Relaxed surfaces of BiCu3S4 (Pmn21)

Miller indices refer to the conventional cell with roughly a = 7.7 Å, b = 6.6 Å, c = 6.5 Å. A slab's termination, or an adsorbate's site, needn't be the most stable one. Unless it was free, the lattice is the bulk crystal's, which may come from another functional.

A (010) slab with H added as an adsorbate (4 Bi, 12 Cu, 1 H and 16 S atoms), relaxed in r2SCAN with the first 16 atoms held:
33
Lattice="6.4365 0 0 0 7.6436 0 0 0 25.6339" pbc="T T F"
S 0.969 2.084 5.964
S 0.969 5.559 5.964
Cu 3.05 1.971 6.589
Cu 3.05 5.673 6.589
S 4.242 3.822 6.858
Cu 0.097 3.822 7.134
Bi 0.069 0 7.176
S 3.819 0 7.182
Cu 3.27 0 9.399
S 0.511 3.822 9.358
Bi 3.245 3.822 9.363
S 1.018 0 9.645
Cu 0.064 1.906 10.473
Cu 0.064 5.738 10.473
S 4.238 1.701 10.588
S 4.238 5.942 10.588
S 1.003 2.027 12.593
S 1.003 5.617 12.593
Cu 3.303 1.908 12.652
Cu 3.303 5.736 12.652
S 4.221 3.822 13.47
S 4.092 0 13.674
Cu 0.03 3.822 13.698
Bi 0.268 0 14.054
Cu 3.966 0 15.903
Bi 3.115 3.822 15.851
S 0.42 3.822 15.978
Cu 6.185 1.922 16.837
Cu 6.185 5.722 16.837
S 3.985 1.817 17.166
S 3.985 5.827 17.166
H 1.861 0 17.339
S 0.548 0 17.654

A (010) slab with H added as an adsorbate (4 Bi, 12 Cu, 1 H and 16 S atoms), relaxed in r2SCAN with the first 16 atoms held:
33
Lattice="6.4365 0 0 0 7.6436 0 0 0 25.6339" pbc="T T F"
S 0.969 2.084 5.964
S 0.969 5.559 5.964
Cu 3.05 1.971 6.589
Cu 3.05 5.673 6.589
S 4.242 3.822 6.858
Cu 0.097 3.822 7.134
Bi 0.069 0 7.176
S 3.819 0 7.182
Cu 3.27 0 9.399
S 0.511 3.822 9.358
Bi 3.245 3.822 9.363
S 1.018 0 9.645
Cu 0.064 1.906 10.473
Cu 0.064 5.738 10.473
S 4.238 1.701 10.588
S 4.238 5.942 10.588
S 1.039 2.004 12.56
S 1.039 5.639 12.56
Cu 3.345 1.915 12.676
Cu 3.345 5.729 12.676
S 4.34 3.822 13.504
Cu 0.182 3.822 13.689
S 4.003 0 13.764
Bi 0.181 0 13.986
S 0.954 3.822 15.872
Cu 3.738 0 16.041
Bi 3.64 3.822 16
Cu 0.336 1.881 16.696
Cu 0.336 5.763 16.696
S 1.545 0 17.009
S 4.639 1.756 17.153
S 4.639 5.887 17.153
H 1.889 0 18.313

A (010) slab with Cl added as an adsorbate (4 Bi, 1 Cl, 12 Cu and 16 S atoms), relaxed in r2SCAN with the first 16 atoms held:
33
Lattice="6.4365 0 0 0 7.6436 0 0 0 25.6339" pbc="T T F"
S 0.969 2.084 5.964
S 0.969 5.559 5.964
Cu 3.05 1.971 6.589
Cu 3.05 5.673 6.589
S 4.242 3.822 6.858
Cu 0.097 3.822 7.134
Bi 0.069 0 7.176
S 3.819 0 7.182
Cu 3.27 0 9.399
S 0.511 3.822 9.358
Bi 3.245 3.822 9.363
S 1.018 0 9.645
Cu 0.064 1.906 10.473
Cu 0.064 5.738 10.473
S 4.238 1.701 10.588
S 4.238 5.942 10.588
S 1.053 2.075 12.528
S 1.01 5.62 12.535
Cu 3.334 1.912 12.68
Cu 3.275 5.687 12.651
S 4.262 3.827 13.494
Cu 0.085 3.864 13.616
S 3.846 7.592 13.693
Bi 0.135 0.078 14.002
S 0.886 3.742 15.71
Cu 3.802 7.313 15.967
Bi 3.605 3.563 16.125
S 5.236 1.43 16.304
S 1.582 7.362 16.443
Cu 0.269 5.638 16.583
Cu 0.83 1.792 17.021
S 4.62 5.673 17.239
Cl 2.35 2.518 18.468

A (010) slab with Cl added as an adsorbate (4 Bi, 1 Cl, 12 Cu and 16 S atoms), relaxed in r2SCAN with the first 16 atoms held:
33
Lattice="6.4365 0 0 0 7.6436 0 0 0 25.6339" pbc="T T F"
S 0.969 2.084 5.964
S 0.969 5.559 5.964
Cu 3.05 1.971 6.589
Cu 3.05 5.673 6.589
S 4.242 3.822 6.858
Cu 0.097 3.822 7.134
Bi 0.069 0 7.176
S 3.819 0 7.182
Cu 3.27 0 9.399
S 0.511 3.822 9.358
Bi 3.245 3.822 9.363
S 1.018 0 9.645
Cu 0.064 1.906 10.473
Cu 0.064 5.738 10.473
S 4.238 1.701 10.588
S 4.238 5.942 10.588
S 1.031 1.996 12.531
S 1.031 5.648 12.531
Cu 3.326 1.929 12.686
Cu 3.326 5.715 12.686
Cu 0.026 3.822 13.48
S 4.234 3.822 13.494
S 3.88 0 13.765
Bi 0.155 0 14.042
S 0.778 3.822 15.545
Cu 3.703 0 16.055
Bi 3.48 3.822 16.317
Cu 0.448 1.933 16.635
Cu 0.448 5.71 16.635
S 1.505 0 16.667
S 4.751 1.719 17.093
S 4.751 5.925 17.093
Cl 1.982 3.822 18.474

A (010) slab (4 Bi, 12 Cu and 16 S atoms), relaxed in r2SCAN with the first 16 atoms held:
32
Lattice="6.4365 0 0 0 7.6436 0 0 0 25.6339" pbc="T T F"
S 0.969 2.084 5.964
S 0.969 5.559 5.964
Cu 3.05 1.971 6.589
Cu 3.05 5.673 6.589
S 4.242 3.822 6.858
Cu 0.097 3.822 7.134
Bi 0.069 0 7.176
S 3.819 0 7.182
Cu 3.27 0 9.399
S 0.511 3.822 9.358
Bi 3.245 3.822 9.363
S 1.018 0 9.645
Cu 0.064 1.906 10.473
Cu 0.064 5.738 10.473
S 4.238 1.701 10.588
S 4.238 5.942 10.588
S 1.017 5.529 12.55
S 1.017 2.113 12.551
Cu 3.282 1.918 12.662
Cu 3.282 5.728 12.662
S 4.24 3.823 13.487
Cu 0.057 3.821 13.736
S 3.732 0 13.772
Bi 0.029 7.643 13.793
S 0.601 3.821 15.954
Bi 3.287 3.814 15.95
Cu 3.32 7.641 15.995
S 1.033 7.642 16.304
Cu 6.281 1.851 16.556
Cu 6.278 5.79 16.555
S 4.195 1.735 17.164
S 4.191 5.896 17.158
